Relaxed structures from a DFT study of interstitial N at the coincidence interface of Al-terminated θ-CuAl2(001) with O-terminated α-quartz SiO2(0001)

They can include metastable forms and reference structures, such as a clean host or a free molecule. Learned potentials proposed many of the starting structures, and made any amorphous part.

A slab (Al60Cu30O60Si25, net moment 1.7 μB), relaxed in r2SCAN with the first 33 atoms held:
175
Lattice="6.0007 6.0007 0 -12.0015 6.0007 0 0 0 34.44" pbc="T T F"
Si 0.973 8.276 14.96
Si -8.948 5.575 15.169
Si -3.844 6.82 15.224
Si -0.735 3.488 15.343
Si -7.188 10.127 15.366
O -0.461 8.734 15.455
O -10.153 6.341 15.935
O -2.442 6.659 16.078
O 3.544 3.689 16.25
O -8.274 4.513 16.232
O -5.091 6.608 16.162
O 2.003 7.923 16.155
O 0.512 3.317 16.334
O -2.027 3.926 16.295
Al -1.923 8.589 16.326
O -5.868 10.186 16.315
Al -11.251 5.637 17.222
Cu -9.641 8.009 17.177
Al -3.192 2.905 17.411
Al -2.028 5.475 17.397
Cu 2.129 6.307 17.576
Al 0.736 4.32 17.81
Al -5.433 6.169 17.845
Al 3.356 4.197 17.956
Al -7.807 4.883 18.028
Cu -5.854 8.768 18.124
Cu 0.384 1.928 18.578
Cu -5.693 3.621 18.627
Al 4.371 6.695 18.581
Al -0.073 6.829 18.58
Al -7.758 7.617 18.769
Cu -3.624 4.786 19.001
Al -4.044 9.908 18.999
O -8.443 7.829 6.484
O -3.404 9.749 6.488
O -0.319 0.781 6.581
O 1.374 5.669 6.624
O -2.124 9.92 6.888
O -10.961 6.58 7.421
O -5.718 9.063 7.631
O -2.2 4.027 7.661
O 2.538 5.793 7.734
O -6.175 7.688 7.867
Si -4.096 9.24 7.934
Si -7.87 7.753 7.961
Si -0.402 0.588 8.182
Si 1.022 5.382 8.175
Si -3.572 3.992 8.295
O -3.476 7.816 8.354
O -4.408 5.296 8.737
O -4.392 2.72 8.785
O 0.773 3.932 8.779
O -8.238 6.411 8.804
O 5.141 5.252 8.889
O 0.225 6.495 9.046
O -8.261 8.983 8.96
O -3.875 10.329 9.1
O -0.76 1.791 9.181
Si -3.87 6.677 9.414
Si -8.948 5.431 9.839
Si 0.882 7.743 9.848
Si -7.533 10.127 9.804
Si -0.065 3.075 9.857
O -2.528 6.306 10.237
O -1.196 3.99 10.531
O -4.982 7.201 10.454
O -7.802 4.671 10.684
O 3.374 4.856 10.74
O -0.224 8.557 10.685
O -6.393 9.47 10.759
O -9.906 6.208 10.901
O 1.985 7.143 10.858
O 0.922 2.557 11.034
Si -1.941 5.209 11.248
Si -5.683 8.219 11.469
Si -6.921 3.694 11.583
Si 2.692 5.949 11.685
Si -10.466 7.346 11.9
O -3.176 4.484 12.006
O -0.928 6.002 12.222
O -6.763 7.35 12.309
O -5.794 4.558 12.368
O 1.569 5.121 12.53
O -4.557 8.809 12.475
O 3.766 6.701 12.622
O -1.913 8.99 12.68
O 0.385 0.723 12.874
O -9.277 7.932 12.851
Si -4.354 4.631 13.084
Si 0.255 5.697 13.274
Si -3.337 9.239 13.386
Si -7.795 7.763 13.476
Si -1.022 0.797 13.667
O -4.048 6.052 13.834
O -9.482 4.763 13.879
O 0.774 7.032 13.976
O -7.155 9.106 14.114
O -4.261 3.469 14.179
O -0.397 4.701 14.353
O -1.109 2.179 14.505
O -7.856 6.646 14.659
O 4.763 5.628 14.759
O -3.397 8.397 14.838
Cu -1.886 8.473 18.863
Cu -9.753 6.346 19.188
Cu -1.035 4.269 19.514
Cu -4.09 7.399 19.541
Cu 2.036 7.694 19.586
Cu -7.026 10.354 19.696
Al -2.116 6.317 20.628
Al 0.944 5.435 20.755
Al -6.023 8.334 20.85
Al -0.189 2.289 20.899
Al 2.867 3.499 20.921
Al -5.123 5.413 20.864
Al -0.11 8.397 20.877
Al -3.11 3.507 21.032
Al 3.901 6.301 21.072
Al -7.958 6.365 21.063
Al -2.88 9.222 21.108
Al -4.9 11.162 21.144
Cu -10.081 7.372 21.898
Cu -1.021 4.393 22.005
Cu 1.915 7.4 22.037
Cu -6.997 4.369 22.103
Cu -4.045 7.323 22.095
Cu -7.019 10.319 22.119
Al 1.009 3.383 23.193
Al -3.05 5.335 23.241
Al -0.076 6.394 23.221
Al -8.036 8.296 23.235
Al -0.096 0.411 23.265
Al -2.003 2.322 23.258
Al -4.989 3.435 23.293
Al -9.075 5.294 23.316
Al 2.88 5.278 23.32
Al -6.079 6.404 23.319
Al -4.989 9.365 23.325
Al -1.964 8.285 23.391
Cu -1.022 4.353 24.421
Cu -10.057 7.345 24.429
Cu 1.963 7.356 24.446
Cu -7.029 4.358 24.537
Cu -4.042 7.341 24.515
Cu -7.043 10.332 24.5
Al -0.088 2.296 25.599
Al -3.08 3.412 25.615
Al 2.895 3.376 25.639
Al 1.014 5.301 25.612
Al -1.97 6.384 25.637
Al 4.006 6.398 25.64
Al -4.986 5.298 25.698
Al -8.009 6.417 25.657
Al -6.101 8.302 25.691
Al -0.069 8.293 25.668
Al -3.095 9.406 25.708
Al -4.999 11.305 25.651
Cu -1.031 4.335 26.878
Cu 1.974 7.348 26.907
Cu -10.064 7.35 26.918
Cu -7.055 10.356 26.945
Cu -7.036 4.341 26.993
Cu -4.046 7.349 26.976
Al -0.13 0.43 27.884
Al -1.964 2.287 27.868
Al -4.91 3.432 27.892
Al 1.019 3.426 27.872
Al -9.133 5.287 27.909
Al -3.077 5.259 27.891
Al 2.853 5.265 27.873
Al -0.047 6.345 27.916
Al -6.182 6.478 27.895
Al -1.896 8.189 27.879
Al -8.029 8.311 27.921
Al -4.965 9.454 27.913

A slab (Al60Cu30NO60Si25, net moment 0.7 μB), relaxed in r2SCAN with the first 33 atoms held:
176
Lattice="6.0007 6.0007 0 -12.0015 6.0007 0 0 0 34.44" pbc="T T F"
Si 0.973 8.276 14.96
Si -8.948 5.575 15.169
Si -3.844 6.82 15.224
Si -0.735 3.488 15.343
Si -7.188 10.127 15.366
O -0.461 8.734 15.455
O -10.153 6.341 15.935
O -2.442 6.659 16.078
O 3.544 3.689 16.25
O -8.274 4.513 16.232
O -5.091 6.608 16.162
O 2.003 7.923 16.155
O 0.512 3.317 16.334
O -2.027 3.926 16.295
Al -1.923 8.589 16.326
O -5.868 10.186 16.315
Al -11.251 5.637 17.222
Cu -9.641 8.009 17.177
Al -3.192 2.905 17.411
Al -2.028 5.475 17.397
Cu 2.129 6.307 17.576
Al 0.736 4.32 17.81
Al -5.433 6.169 17.845
Al 3.356 4.197 17.956
Al -7.807 4.883 18.028
Cu -5.854 8.768 18.124
Cu 0.384 1.928 18.578
Cu -5.693 3.621 18.627
Al 4.371 6.695 18.581
Al -0.073 6.829 18.58
Al -7.758 7.617 18.769
Cu -3.624 4.786 19.001
Al -4.044 9.908 18.999
O -9.553 5.435 4.85
N -9.515 5.345 5.953
O -3.564 9.615 6.373
O -1.021 0.618 6.516
O -8.561 7.678 6.564
O 1.732 5.762 6.781
O 0.523 0.664 6.944
O -2.245 4.068 7.553
O -6.189 7.855 7.661
Si -4.035 9.287 7.85
O 2.715 5.888 8.043
Si -7.858 7.813 7.965
Si -0.647 0.629 8.086
O -5.696 9.148 8.086
Si -3.575 4.052 8.269
Si 1.158 5.437 8.262
O -3.411 7.871 8.363
O -4.395 5.361 8.719
O -4.37 2.788 8.827
O 0.822 3.973 8.773
O -8.202 9.112 8.89
O -0.81 1.909 9.039
O -8.122 6.546 8.956
O 0.268 6.541 9.043
O -3.733 10.443 8.955
O 5.297 5.375 9.059
Si -3.861 6.745 9.401
Si -0.075 3.108 9.803
Si -8.906 5.483 9.849
Si -7.474 10.191 9.817
Si 0.901 7.791 9.868
O -2.561 6.351 10.284
O -5.028 7.258 10.391
O -1.19 4.051 10.47
O -7.81 4.684 10.726
O 3.359 4.899 10.702
O -0.236 8.573 10.688
O -9.921 6.195 10.906
O 1.983 7.185 10.898
O -6.445 9.505 10.87
O 0.869 2.526 10.988
Si -1.94 5.232 11.245
Si -5.69 8.23 11.474
Si -6.916 3.708 11.603
Si 2.697 5.965 11.684
Si -10.478 7.35 11.878
O -3.143 4.468 12.02
O -0.918 6.006 12.224
O -6.741 7.334 12.328
O -5.769 4.563 12.367
O 1.577 5.124 12.525
O -4.527 8.78 12.466
O 3.777 6.697 12.628
O -1.888 9 12.715
O -9.273 7.953 12.808
O 0.396 0.743 12.89
Si -4.332 4.626 13.085
Si 0.263 5.695 13.272
Si -3.329 9.236 13.39
Si -7.802 7.77 13.46
Si -1.015 0.798 13.673
O -4.03 6.046 13.837
O -9.492 4.758 13.886
O 0.779 7.025 13.986
O -7.164 9.109 14.113
O -4.255 3.466 14.184
O -0.39 4.695 14.35
O -1.117 2.177 14.517
O -7.874 6.657 14.65
O 4.77 5.632 14.769
O -3.398 8.398 14.847
Cu -1.886 8.473 18.867
Cu -9.753 6.347 19.189
Cu -1.035 4.27 19.515
Cu -4.09 7.399 19.542
Cu 2.037 7.693 19.587
Cu -7.027 10.354 19.697
Al -2.117 6.317 20.628
Al 0.945 5.435 20.756
Al -6.023 8.334 20.85
Al -0.189 2.289 20.899
Al 2.867 3.498 20.921
Al -5.123 5.412 20.864
Al -0.109 8.397 20.877
Al -3.11 3.507 21.032
Al 3.901 6.301 21.072
Al -7.959 6.365 21.063
Al -2.882 9.223 21.11
Al -4.901 11.161 21.144
Cu -10.081 7.372 21.899
Cu -1.022 4.392 22.005
Cu 1.915 7.4 22.038
Cu -6.997 4.369 22.103
Cu -4.046 7.323 22.096
Cu -7.019 10.318 22.119
Al 1.008 3.382 23.193
Al -3.051 5.335 23.242
Al -0.076 6.393 23.222
Al -8.036 8.296 23.236
Al -0.097 0.411 23.265
Al -2.003 2.322 23.259
Al -4.99 3.435 23.294
Al -9.075 5.293 23.316
Al 2.879 5.277 23.32
Al -6.079 6.403 23.319
Al -4.989 9.365 23.326
Al -1.964 8.284 23.392
Cu -1.022 4.353 24.422
Cu -10.057 7.345 24.43
Cu 1.963 7.356 24.447
Cu -7.029 4.358 24.538
Cu -4.042 7.341 24.515
Cu -7.044 10.332 24.501
Al -0.089 2.296 25.599
Al -3.08 3.412 25.616
Al 2.895 3.376 25.639
Al 1.013 5.3 25.613
Al -1.971 6.383 25.637
Al 4.006 6.398 25.64
Al -4.986 5.297 25.698
Al -8.01 6.417 25.657
Al -6.102 8.301 25.691
Al -0.07 8.293 25.669
Al -3.096 9.405 25.708
Al -4.999 11.305 25.651
Cu -1.031 4.335 26.878
Cu -10.064 7.349 26.918
Cu 1.973 7.348 26.909
Cu -7.055 10.355 26.945
Cu -7.036 4.341 26.994
Cu -4.046 7.348 26.977
Al -0.131 0.43 27.884
Al -1.964 2.287 27.869
Al -4.91 3.432 27.893
Al 1.018 3.425 27.873
Al -9.133 5.287 27.909
Al -3.077 5.259 27.892
Al 2.853 5.264 27.874
Al -0.048 6.344 27.916
Al -6.183 6.478 27.895
Al -1.896 8.188 27.88
Al -8.03 8.311 27.921
Al -4.966 9.454 27.913

A slab (Al60Cu30O60Si25, net moment 3.6 μB), relaxed in r2SCAN with the first 33 atoms held:
175
Lattice="6.0007 6.0007 0 -12.0015 6.0007 0 0 0 34.44" pbc="T T F"
Si 0.973 8.276 14.96
Si -8.948 5.575 15.169
Si -3.844 6.82 15.224
Si -0.735 3.488 15.343
Si -7.188 10.127 15.366
O -0.461 8.734 15.455
O -10.153 6.341 15.935
O -2.442 6.659 16.078
O 3.544 3.689 16.25
O -8.274 4.513 16.232
O -5.091 6.608 16.162
O 2.003 7.923 16.155
O 0.512 3.317 16.334
O -2.027 3.926 16.295
Al -1.923 8.589 16.326
O -5.868 10.186 16.315
Al -11.251 5.637 17.222
Cu -9.641 8.009 17.177
Al -3.192 2.905 17.411
Al -2.028 5.475 17.397
Cu 2.129 6.307 17.576
Al 0.736 4.32 17.81
Al -5.433 6.169 17.845
Al 3.356 4.197 17.956
Al -7.807 4.883 18.028
Cu -5.854 8.768 18.124
Cu 0.384 1.928 18.578
Cu -5.693 3.621 18.627
Al 4.371 6.695 18.581
Al -0.073 6.829 18.58
Al -7.758 7.617 18.769
Cu -3.624 4.786 19.001
Al -4.044 9.908 18.999
O -9.438 5.869 5.895
O -1.04 0.771 6.534
O -3.285 9.883 6.538
O -8.508 7.59 6.585
O 1.647 5.711 6.769
O 0.479 0.801 6.958
O -5.671 9.073 7.603
O -2.201 3.996 7.707
Si -4.001 9.357 7.838
O 2.654 5.835 8.014
Si -7.825 7.711 7.996
O -6.106 7.75 7.977
Si -0.676 0.633 8.108
Si -3.594 4.044 8.292
Si 1.095 5.396 8.259
O -3.435 7.93 8.404
O -4.396 5.385 8.66
O -4.461 2.806 8.804
O 0.762 3.935 8.784
O 5.253 5.282 8.932
O -8.23 9.049 8.856
O -8.106 6.459 8.999
O 0.241 6.513 9.062
O -3.89 10.422 9.086
O -0.825 1.822 9.172
Si -3.851 6.747 9.384
Si -7.5 10.138 9.768
Si -0.087 3.074 9.856
Si -8.937 5.429 9.892
Si 0.895 7.77 9.86
O -2.517 6.303 10.203
O -4.947 7.176 10.494
O -1.173 4.004 10.577
O -7.84 4.584 10.725
O 3.397 4.863 10.714
O -6.405 9.437 10.743
O 2.044 7.173 10.823
O -0.203 8.517 10.765
O 0.914 2.523 11.008
O -9.876 6.189 10.986
Si -1.96 5.225 11.242
Si -5.684 8.204 11.465
Si -6.933 3.655 11.632
Si 2.705 5.955 11.654
Si -10.467 7.351 11.919
O -3.211 4.497 11.982
O -0.977 6.016 12.256
O -6.772 7.345 12.315
O -5.826 4.55 12.416
O 1.541 5.148 12.47
O -4.582 8.814 12.496
O 3.762 6.679 12.634
O -1.918 8.949 12.736
O 0.384 0.746 12.907
O -9.291 7.97 12.875
Si -4.365 4.63 13.083
Si 0.243 5.703 13.258
Si -3.354 9.232 13.398
Si -7.802 7.771 13.475
Si -1.031 0.798 13.678
O -4.043 6.047 13.841
O -9.487 4.76 13.888
O 0.776 7.021 13.989
O -7.15 9.107 14.12
O -4.253 3.466 14.182
O -0.372 4.686 14.348
O -1.135 2.176 14.526
O -7.864 6.654 14.664
O 4.759 5.634 14.781
O -3.414 8.403 14.864
Cu -1.885 8.473 18.871
Cu -9.754 6.347 19.19
Cu -1.035 4.271 19.516
Cu -4.09 7.399 19.543
Cu 2.037 7.692 19.587
Cu -7.027 10.354 19.698
Al -2.117 6.317 20.629
Al 0.945 5.434 20.756
Al -6.023 8.334 20.849
Al -0.19 2.288 20.898
Al 2.867 3.497 20.921
Al -5.124 5.412 20.864
Al -0.108 8.396 20.878
Al -3.111 3.507 21.032
Al 3.901 6.301 21.072
Al -7.959 6.365 21.064
Al -2.884 9.224 21.112
Al -4.902 11.161 21.144
Cu -10.082 7.371 21.899
Cu -1.022 4.392 22.006
Cu 1.915 7.399 22.04
Cu -6.997 4.368 22.103
Cu -4.046 7.322 22.097
Cu -7.02 10.317 22.12
Al 1.008 3.382 23.193
Al -3.051 5.334 23.242
Al -0.076 6.393 23.223
Al -8.037 8.295 23.237
Al -0.097 0.41 23.266
Al -2.004 2.322 23.259
Al -4.99 3.435 23.294
Al -9.075 5.293 23.316
Al 2.879 5.277 23.32
Al -6.079 6.402 23.32
Al -4.989 9.364 23.326
Al -1.964 8.284 23.393
Cu -1.022 4.352 24.422
Cu -10.058 7.344 24.43
Cu 1.963 7.355 24.448
Cu -7.03 4.357 24.538
Cu -4.043 7.341 24.516
Cu -7.045 10.332 24.501
Al -0.089 2.296 25.6
Al -3.08 3.411 25.617
Al 2.894 3.375 25.639
Al 1.012 5.3 25.614
Al -1.971 6.383 25.638
Al 4.005 6.397 25.641
Al -4.987 5.297 25.699
Al -8.01 6.416 25.657
Al -6.103 8.301 25.691
Al -0.07 8.292 25.67
Al -3.096 9.405 25.709
Al -5 11.304 25.652
Cu -1.031 4.334 26.879
Cu -10.065 7.349 26.918
Cu 1.973 7.347 26.91
Cu -7.056 10.355 26.946
Cu -7.037 4.34 26.994
Cu -4.047 7.348 26.977
Al -0.131 0.429 27.884
Al -1.965 2.286 27.869
Al -4.911 3.432 27.893
Al 1.017 3.424 27.873
Al -9.134 5.286 27.909
Al -3.077 5.259 27.893
Al 2.852 5.263 27.874
Al -0.048 6.344 27.917
Al -6.184 6.478 27.895
Al -1.897 8.188 27.881
Al -8.031 8.311 27.922
Al -4.966 9.453 27.913

A slab (Al60Cu30NO60Si25, net moment 1.7 μB), relaxed in r2SCAN with the first 33 atoms held:
176
Lattice="6.0007 6.0007 0 -12.0015 6.0007 0 0 0 34.44" pbc="T T F"
Si 0.973 8.276 14.96
Si -8.948 5.575 15.169
Si -3.844 6.82 15.224
Si -0.735 3.488 15.343
Si -7.188 10.127 15.366
O -0.461 8.734 15.455
O -10.153 6.341 15.935
O -2.442 6.659 16.078
O 3.544 3.689 16.25
O -8.274 4.513 16.232
O -5.091 6.608 16.162
O 2.003 7.923 16.155
O 0.512 3.317 16.334
O -2.027 3.926 16.295
Al -1.923 8.589 16.326
O -5.868 10.186 16.315
Al -11.251 5.637 17.222
Cu -9.641 8.009 17.177
Al -3.192 2.905 17.411
Al -2.028 5.475 17.397
Cu 2.129 6.307 17.576
Al 0.736 4.32 17.81
Al -5.433 6.169 17.845
Al 3.356 4.197 17.956
Al -7.807 4.883 18.028
Cu -5.854 8.768 18.124
Cu 0.384 1.928 18.578
Cu -5.693 3.621 18.627
Al 4.371 6.695 18.581
Al -0.073 6.829 18.58
Al -7.758 7.617 18.769
Cu -3.624 4.786 19.001
Al -4.044 9.908 18.999
O -8.611 7.801 6.536
O -3.505 9.716 6.5
O -0.245 0.695 6.578
O -3.266 3.977 6.569
O 1.52 5.703 6.668
O -10.895 6.522 7.421
O -6.269 7.828 7.607
O -2.169 4.123 7.745
O 2.656 5.829 7.806
Si -4.078 9.252 7.904
Si -7.911 7.766 7.986
Si -3.751 4.03 8.112
O -5.755 9.1 8.078
Si -0.338 0.581 8.188
Si 1.131 5.421 8.212
O -3.462 7.803 8.327
O -4.453 5.329 8.74
O -4.347 2.746 8.838
O 0.851 3.963 8.79
O -8.24 6.417 8.813
O 5.193 5.302 8.981
O -8.243 8.996 8.995
O -0.69 1.844 9.107
O 0.286 6.513 9.058
O -3.824 10.293 9.146
Si -3.897 6.704 9.4
Si -0.032 3.112 9.839
Si -7.517 10.151 9.836
Si -8.955 5.436 9.857
Si 0.894 7.78 9.875
O -2.596 6.332 10.291
O -1.213 4.039 10.405
O -5.057 7.265 10.376
O 3.324 4.898 10.689
O -0.261 8.586 10.652
O -7.797 4.746 10.751
O -9.934 6.252 10.875
O 1.951 7.185 10.939
O -6.459 9.52 10.894
O 0.88 2.593 11.073
Si -1.939 5.21 11.224
Si -5.688 8.238 11.475
Si -6.909 3.723 11.589
Si 2.693 5.965 11.695
Si -10.466 7.372 11.903
O -3.107 4.444 12.047
O -0.884 5.973 12.181
O -5.74 4.554 12.348
O -6.724 7.333 12.339
O -4.512 8.785 12.452
O 1.606 5.117 12.57
O 3.805 6.692 12.606
O -1.878 9.012 12.704
O -9.252 7.946 12.83
O 0.415 0.739 12.905
Si -4.314 4.619 13.086
Si 0.267 5.69 13.271
Si -3.318 9.238 13.384
Si -7.78 7.762 13.475
Si -1.006 0.797 13.673
O -4.026 6.045 13.836
O -9.486 4.76 13.883
O 0.761 7.034 13.977
O -7.145 9.104 14.12
O -4.252 3.468 14.194
O -0.401 4.702 14.352
O -1.114 2.177 14.514
O -7.861 6.65 14.663
O 4.765 5.63 14.766
O -3.393 8.397 14.839
Cu -1.88 8.473 18.868
Cu -9.754 6.35 19.183
Cu -1.032 4.263 19.521
Cu -4.079 7.399 19.526
Cu 2.037 7.692 19.592
Cu -7.018 10.363 19.681
Al -2.112 6.308 20.622
Al -5.13 5.415 20.849
Al 0.944 5.441 20.765
Al -6.016 8.337 20.827
Al -0.192 2.293 20.907
Al 2.866 3.5 20.908
Al -0.101 8.395 20.886
Al -3.1 3.509 21.039
Al 3.886 6.31 21.069
Al -7.96 6.375 21.063
Al -2.877 9.232 21.108
Al -4.895 11.176 21.14
Cu -10.082 7.384 21.898
Cu -1.016 4.397 22.026
Cu -6.992 4.375 22.097
Cu -4.036 7.319 22.066
Cu 1.915 7.408 22.061
Cu -7.02 10.329 22.092
Al 1.008 3.38 23.222
Al -3.04 5.33 23.247
Al -8.043 8.301 23.224
Al -0.094 0.44 23.251
Al -2.01 2.337 23.291
Al -4.989 3.446 23.316
Al -9.061 5.321 23.326
Al 2.866 5.292 23.321
Al -6.086 6.416 23.301
Al -0.064 6.384 23.255
Al -4.984 9.372 23.291
Al -1.93 8.29 23.37
Cu -7.047 10.354 24.448
Cu -7.035 4.372 24.543
Cu -1.013 4.352 24.465
Cu -10.049 7.345 24.456
Cu -4.024 7.346 24.459
Cu 1.954 7.37 24.484
Al -0.051 2.301 25.639
Al 2.931 3.335 25.642
Al -1.966 6.402 25.624
Al 4.014 6.423 25.616
Al -6.095 8.309 25.628
Al -3.119 9.411 25.618
Al -5.012 11.308 25.598
Al -3.081 3.433 25.664
Al -5.02 5.338 25.676
Al 1.025 5.303 25.664
Al -8.013 6.417 25.713
Al -0.081 8.339 25.697
Cu -7.067 10.356 26.841
Cu -1.021 4.344 26.949
Cu -4.066 7.37 26.877
Cu -7.112 4.405 27.03
Cu -10.019 7.291 26.997
Cu 1.964 7.383 26.964
Al -0.081 0.297 27.924
Al -1.874 2.207 27.851
Al 1.081 3.429 27.899
Al -4.942 3.519 27.908
Al -9.454 4.955 27.872
Al -3.089 5.344 27.898
Al 2.912 5.292 27.875
Al -0.152 6.466 27.884
Al -2.04 8.279 27.904
Al -6.085 6.407 28.022
Al -8.132 8.455 28.083
Al -5.397 9.079 28.235
N -6.64 7.873 28.965

A slab (Al60Cu30NO60Si25, net moment 1.7 μB), relaxed in r2SCAN with the first 33 atoms held:
176
Lattice="6.0007 6.0007 0 -12.0015 6.0007 0 0 0 34.44" pbc="T T F"
Si 0.973 8.276 14.96
Si -8.948 5.575 15.169
Si -3.844 6.82 15.224
Si -0.735 3.488 15.343
Si -7.188 10.127 15.366
O -0.461 8.734 15.455
O -10.153 6.341 15.935
O -2.442 6.659 16.078
O 3.544 3.689 16.25
O -8.274 4.513 16.232
O -5.091 6.608 16.162
O 2.003 7.923 16.155
O 0.512 3.317 16.334
O -2.027 3.926 16.295
Al -1.923 8.589 16.326
O -5.868 10.186 16.315
Al -11.251 5.637 17.222
Cu -9.641 8.009 17.177
Al -3.192 2.905 17.411
Al -2.028 5.475 17.397
Cu 2.129 6.307 17.576
Al 0.736 4.32 17.81
Al -5.433 6.169 17.845
Al 3.356 4.197 17.956
Al -7.807 4.883 18.028
Cu -5.854 8.768 18.124
Cu 0.384 1.928 18.578
Cu -5.693 3.621 18.627
Al 4.371 6.695 18.581
Al -0.073 6.829 18.58
Al -7.758 7.617 18.769
Cu -3.624 4.786 19.001
Al -4.044 9.908 18.999
O -8.612 7.803 6.537
O -3.501 9.714 6.498
O -0.251 0.68 6.574
O -3.264 3.974 6.569
O 1.547 5.707 6.674
O -10.898 6.511 7.411
O -6.267 7.835 7.604
O -2.166 4.129 7.744
O 2.671 5.836 7.823
Si -4.074 9.255 7.903
Si -7.908 7.771 7.985
Si -3.746 4.033 8.112
O -5.751 9.104 8.078
Si -0.336 0.579 8.185
Si 1.142 5.427 8.215
O -3.459 7.807 8.33
O -4.452 5.333 8.736
O -4.338 2.751 8.846
O 0.856 3.97 8.79
O -8.236 6.424 8.814
O 5.2 5.307 8.993
O -8.24 9.002 8.992
O -0.683 1.85 9.094
O 0.29 6.52 9.052
O -3.818 10.298 9.142
Si -3.895 6.705 9.399
Si -0.029 3.115 9.834
Si -7.514 10.153 9.839
Si -8.951 5.44 9.856
Si 0.897 7.783 9.876
O -2.596 6.331 10.291
O -1.212 4.04 10.402
O -5.058 7.265 10.376
O -7.793 4.75 10.749
O 3.324 4.897 10.692
O -0.261 8.588 10.65
O -9.931 6.254 10.875
O 1.948 7.183 10.942
O -6.459 9.518 10.897
O 0.881 2.593 11.069
Si -1.938 5.208 11.224
Si -5.687 8.236 11.476
Si -6.907 3.725 11.588
Si 2.693 5.964 11.698
Si -10.465 7.374 11.902
O -3.103 4.442 12.048
O -0.882 5.972 12.18
O -5.737 4.554 12.346
O -6.723 7.331 12.34
O -4.511 8.783 12.452
O 1.608 5.116 12.575
O 3.806 6.693 12.606
O -1.877 9.015 12.703
O -9.252 7.948 12.829
O 0.415 0.741 12.903
Si -4.311 4.619 13.085
Si 0.268 5.689 13.272
Si -3.317 9.238 13.384
Si -7.78 7.762 13.474
Si -1.005 0.797 13.672
O -4.025 6.044 13.836
O -9.487 4.76 13.883
O 0.761 7.035 13.976
O -7.145 9.104 14.12
O -4.252 3.468 14.194
O -0.402 4.703 14.353
O -1.113 2.177 14.514
O -7.862 6.651 14.662
O 4.767 5.63 14.764
O -3.392 8.396 14.838
Cu -1.886 8.476 18.872
Cu -9.753 6.342 19.191
Cu -1.04 4.285 19.505
Cu -4.095 7.404 19.54
Cu 2.041 7.69 19.591
Cu -7.021 10.364 19.701
Al -2.122 6.329 20.624
Al 0.953 5.446 20.753
Al -0.185 2.301 20.889
Al 2.875 3.522 20.931
Al -5.115 5.419 20.875
Al -6.028 8.342 20.862
Al -0.109 8.397 20.881
Al -3.115 3.508 21.039
Al 3.903 6.303 21.082
Al -7.953 6.359 21.06
Al -2.881 9.237 21.115
Al -4.902 11.162 21.147
Cu -10.076 7.381 21.87
Cu -1.021 4.4 21.983
Cu -6.991 4.371 22.11
Cu -4.044 7.334 22.104
Cu 1.918 7.398 22.058
Cu -7.02 10.328 22.14
Al 1.017 3.394 23.172
Al -3.068 5.333 23.23
Al -0.077 6.404 23.22
Al -8.03 8.305 23.23
Al -0.089 0.418 23.259
Al -1.998 2.32 23.259
Al -4.989 3.423 23.302
Al -9.08 5.287 23.308
Al 2.881 5.278 23.335
Al -6.084 6.408 23.325
Al -4.998 9.375 23.338
Al -1.968 8.286 23.394
Cu -1.027 4.37 24.375
Cu -10.045 7.346 24.386
Cu -7.035 4.361 24.541
Cu -4.044 7.343 24.523
Cu 1.972 7.343 24.485
Cu -7.058 10.345 24.54
Al -0.08 2.307 25.513
Al -3.085 3.396 25.591
Al 2.859 3.351 25.635
Al 0.973 5.263 25.605
Al -8.04 6.421 25.627
Al -1.977 6.362 25.603
Al -5.038 11.33 25.639
Al -4.986 5.31 25.714
Al 3.987 6.384 25.694
Al -6.099 8.275 25.678
Al -0.098 8.298 25.654
Al -3.1 9.43 25.717
Cu -1.082 4.236 26.814
Cu -10.164 7.331 26.872
Cu 1.802 7.329 26.946
Cu -7.002 4.311 27.015
Cu -4.084 7.397 27.002
Cu -7.064 10.188 26.978
N 3.868 6.423 27.683
Al -4.805 3.517 27.892
Al 2.606 4.999 27.918
Al -6.267 6.524 27.875
Al -1.865 8.121 27.855
Al -4.88 9.597 27.916
Al -0.18 0.362 27.965
Al -2.125 2.356 28.016
Al -9.009 5.413 27.986
Al -2.975 5.385 27.955
Al -0.101 6.135 28.003
Al -8.232 8.285 28.009
Al 0.638 3.079 28.171
